Relaxed structures from a DFT study of the aqueous equilibrium [Ru(NH3)3(H2O)3]²⁺ ⇌ [Ru(NH3)3(OH)(H2O)2]⁺ + H⁺

They can include metastable forms and fragments. Learned potentials proposed many of the starting structures.

A dissolved species (15 H, 3 N, 3 O and 1 Ru atoms, charge +2, singlet), relaxed in B3LYP-D4 in a continuum of water:
22
pbc="F F F"
Ru 0.147 -0.012 0.07
N -1.164 -1.479 -0.679
H -1.862 -1.111 -1.333
H -0.68 -2.228 -1.184
H -1.698 -1.943 0.063
N -1.469 1.289 0.428
H -2.103 1.386 -0.372
H -2.057 0.994 1.213
H -1.16 2.24 0.654
N 0.39 0.786 -1.862
H 0.977 0.192 -2.455
H 0.836 1.709 -1.864
H -0.492 0.905 -2.371
O -0.048 -0.81 2.106
O 1.57 1.455 0.868
O 1.848 -1.349 -0.313
H -0.943 -1.104 2.341
H 0.518 -1.581 2.272
H 1.478 1.596 1.824
H 1.503 2.342 0.477
H 2.678 -1.031 0.079
H 1.733 -2.247 0.038

A dissolved species (15 H, 3 N, 3 O and 1 Ru atoms, charge +2, singlet), relaxed in B3LYP-D4 in a continuum of water:
22
pbc="F F F"
Ru -0.115 -0.065 0.007
N 1.016 1.649 0.467
H 1.234 1.718 1.467
H 1.919 1.686 -0.017
H 0.537 2.523 0.226
N 0.392 0.115 -2.028
H -0.155 0.841 -2.501
H 0.231 -0.747 -2.558
H 1.375 0.358 -2.186
N 1.562 -1.292 0.339
H 1.412 -2.249 0.001
H 1.806 -1.382 1.33
H 2.413 -0.962 -0.127
O -1.281 -1.87 -0.453
O -1.875 1.198 -0.368
O -0.704 -0.302 2.107
H 0.023 -0.207 2.744
H -1.988 1.921 0.271
H -1.725 -2.245 0.326
H -1.373 0.341 2.397
H -1.99 -1.737 -1.103
H -2.714 0.71 -0.341

A dissolved species (15 H, 3 N, 3 O and 1 Ru atoms, charge +2, singlet), relaxed in B3LYP-D4 in a continuum of water:
22
pbc="F F F"
Ru -0.054 0.046 -0.045
N 2.034 0.303 -0.052
H 2.325 1.235 0.26
H 2.437 0.182 -0.986
H 2.531 -0.359 0.553
N 0.178 -2.041 -0.186
H 0.478 -2.351 -1.115
H 0.869 -2.422 0.469
H -0.695 -2.542 0.008
N -0.056 -0.073 2.056
H -0.926 -0.458 2.436
H 0.058 0.846 2.496
H 0.696 -0.658 2.434
O -0.034 0.189 -2.239
O -0.314 2.222 0.122
O -2.233 -0.243 -0.061
H -0.623 -0.444 -2.682
H -0.312 1.059 -2.569
H 0.22 2.735 -0.505
H -1.228 2.513 -0.034
H -2.715 0.322 0.565
H -2.64 -0.061 -0.924

A dissolved species with 12 outer waters (39 H, 3 N, 15 O and 1 Ru atoms, charge +2, singlet), relaxed in B3LYP-D4 in a continuum of water:
58
pbc="F F F"
Ru 0.18 -0.24 1.427
N 2.215 -0.356 1.98
H 2.674 0.556 2.054
H 2.768 -0.89 1.303
H 2.358 -0.818 2.883
N 0.01 -2.333 1.646
H 0.501 -2.834 0.897
H 0.392 -2.688 2.527
H -0.962 -2.651 1.615
N -0.393 0 3.449
H -1.247 -0.523 3.668
H -0.589 0.975 3.696
H 0.315 -0.323 4.116
O 0.825 -0.471 -0.647
O 0.369 1.945 1.148
O -1.953 -0.241 0.894
H 0.988 -1.435 -0.844
H 0.2 -0.133 -1.339
H 1.315 2.21 1.011
H -0.116 2.262 0.348
H -2.399 0.64 0.89
H -2.148 -0.674 0.028
O 3.264 0.524 -1.224
H 2.339 0.21 -1.038
H 3.207 0.988 -2.074
O -0.001 1.012 -5.021
H 0.952 0.852 -5.111
H -0.409 0.414 -5.667
O 2.999 2.448 0.762
H 3.208 1.838 0.014
H 3.261 3.331 0.462
O -3.08 -1.679 2.976
H -2.759 -1.168 2.197
H -3.964 -1.327 3.158
O -1.32 3.044 2.99
H -0.586 2.776 2.386
H -1.194 3.991 3.152
O -3.053 2.249 1.055
H -3.999 2.408 1.188
H -2.58 2.627 1.839
O -2.34 -1.465 -1.531
H -3.264 -1.48 -1.823
H -1.914 -0.707 -2.011
O -1.263 2.774 -0.911
H -1.226 3.691 -1.22
H -2.053 2.71 -0.322
O -0.883 0.567 -2.456
H -1.069 1.437 -2.029
H -0.573 0.741 -3.376
O 1.411 -3.04 -1.045
H 0.725 -3.318 -1.696
H 2.252 -2.882 -1.53
O -0.853 -3.614 -2.501
H -0.837 -3.528 -3.466
H -1.419 -2.868 -2.188
O 3.875 -2.16 -1.99
H 4.08 -2.168 -2.937
H 3.764 -1.209 -1.763

A dissolved species (14 H, 3 N, 3 O and 1 Ru atoms, charge +1, singlet), relaxed in B3LYP-D4 in a continuum of water:
21
pbc="F F F"
Ru -0.085 0.172 0.004
N 1.859 -0.585 -0.53
H 2.208 -0.204 -1.414
H 1.881 -1.604 -0.644
H 2.581 -0.372 0.164
N -0.908 -1.409 -1.12
H -1.905 -1.546 -0.933
H -0.465 -2.318 -0.949
H -0.832 -1.25 -2.13
N -0.09 -1.016 1.743
H 0.034 -2.018 1.565
H 0.651 -0.759 2.404
H -0.968 -0.933 2.267
O 0.47 1.918 1.264
O -1.905 1.13 0.565
O -0.125 1.425 -1.811
H -2.417 0.61 1.202
H 0.822 2.674 0.769
H 0.622 2.041 -1.882
H -0.515 2.051 1.299
H -0.914 1.992 -1.833

A dissolved species (14 H, 3 N, 3 O and 1 Ru atoms, charge +1, singlet), relaxed in B3LYP-D4 in a continuum of water:
21
pbc="F F F"
Ru 0.139 -0.169 -0.024
N 0.522 1.007 1.68
H 1.254 1.707 1.523
H 0.845 0.442 2.473
H -0.291 1.529 2.022
N -0.715 1.538 -1.03
H -0.011 2.19 -1.389
H -1.29 1.283 -1.839
H -1.324 2.099 -0.427
N -1.753 -0.694 0.734
H -2.404 -1.004 0.005
H -2.233 0.063 1.231
H -1.691 -1.471 1.4
O -0.251 -1.451 -1.782
O 2.154 0.339 -0.78
O 1.036 -1.877 0.863
H 0.075 -2.35 -1.609
H 0.216 -1.171 -2.586
H 2.229 0.329 -1.748
H 2.797 -0.322 -0.475
H 0.693 -2.017 1.757

A dissolved species (14 H, 3 N, 3 O and 1 Ru atoms, charge +1, singlet), relaxed in B3LYP-D4 in a continuum of water:
21
pbc="F F F"
Ru 0.054 -0.108 -0.036
N -1.768 -0.742 0.904
H -2.347 -1.343 0.309
H -1.575 -1.288 1.749
H -2.379 0.025 1.199
N 0.058 1.657 1.118
H 0.549 1.535 2.009
H -0.881 1.988 1.362
H 0.517 2.447 0.653
N 1.892 0.484 -0.971
H 2.717 0.164 -0.452
H 2 1.498 -1.065
H 1.998 0.105 -1.917
O 1.079 -1.33 1.32
O 0.239 -2.069 -1.063
O -1.076 1.073 -1.551
H -1.947 1.365 -1.238
H 2.009 -1.072 1.392
H 0.703 -2.376 -0.246
H -1.262 0.578 -2.364
H -0.578 -2.59 -1.112

A dissolved species (14 H, 3 N, 3 O and 1 Ru atoms, charge +1, singlet), relaxed in B3LYP-D4 in a continuum of water:
21
pbc="F F F"
Ru 0.124 -0.049 -0.074
N -1.324 -1.207 1.005
H -0.89 -1.816 1.706
H -2.011 -0.643 1.517
H -1.874 -1.828 0.403
N -0.304 1.643 1.109
H -1.22 1.607 1.569
H -0.298 2.52 0.578
H 0.379 1.77 1.863
N 1.602 1.071 -1.154
H 1.771 0.71 -2.097
H 2.51 1.048 -0.679
H 1.373 2.063 -1.274
O 0.817 -1.862 -1.154
O -1.447 0.712 -1.459
O 1.687 -0.816 1.092
H 0.205 -2.614 -1.143
H 1.351 -1.207 1.911
H -2.337 0.712 -1.07
H 1.42 -1.997 -0.381
H -1.533 0.182 -2.266

A dissolved species with 12 outer waters (38 H, 3 N, 15 O and 1 Ru atoms, charge +1, singlet), relaxed in B3LYP-D4 in a continuum of water:
57
pbc="F F F"
Ru 0.324 -0.448 -0.181
N -0.482 -2.228 0.709
H -0.158 -2.349 1.674
H -1.506 -2.211 0.739
H -0.227 -3.081 0.204
N -0.734 0.702 1.242
H -1.746 0.567 1.184
H -0.582 1.709 1.149
H -0.472 0.472 2.203
N 1.17 1.317 -1.071
H 1.351 1.201 -2.071
H 2.073 1.551 -0.649
H 0.597 2.163 -0.985
O 1.445 -1.646 -1.668
O -1.445 -0.339 -1.481
O 2.017 -0.524 1.111
H 0.985 -2.497 -1.868
H 1.774 -1.075 1.877
H -2.205 -0.774 -1.019
H 2.336 -1.861 -1.289
H -1.37 -0.776 -2.363
O -1.108 -1.564 -3.895
H -0.264 -1.123 -4.17
H -1.74 -1.436 -4.618
O 3.758 -1.75 -0.316
H 3.998 -2.584 0.113
H 3.133 -1.269 0.341
O 1.33 -0.393 -4.081
H 1.515 -0.838 -3.216
H 1.983 -0.753 -4.701
O 0.569 3.807 1.991
H 1.196 3.04 2.067
H -0.079 3.673 2.699
O -2.508 2.215 -1.294
H -1.805 2.831 -0.982
H -2.054 1.356 -1.451
O -0.196 -3.695 -2.39
H 0.164 -4.414 -2.931
H -0.624 -3.081 -3.03
O 0.721 0.785 4.303
H 1.079 0.993 5.178
H 1.348 1.195 3.654
O 2.264 1.717 2.251
H 3.202 1.898 2.406
H 2.208 0.804 1.744
O -4.185 1.283 0.63
H -3.905 1.6 1.502
H -3.567 1.715 -0.018
O 0.87 -1.851 3.499
H 0.816 -0.941 3.88
H 1.414 -2.354 4.122
O -3.453 -1.296 0.074
H -4.207 -1.747 -0.335
H -3.793 -0.403 0.339
O -0.504 3.926 -0.496
H -0.143 3.92 0.428
H -0.58 4.859 -0.745
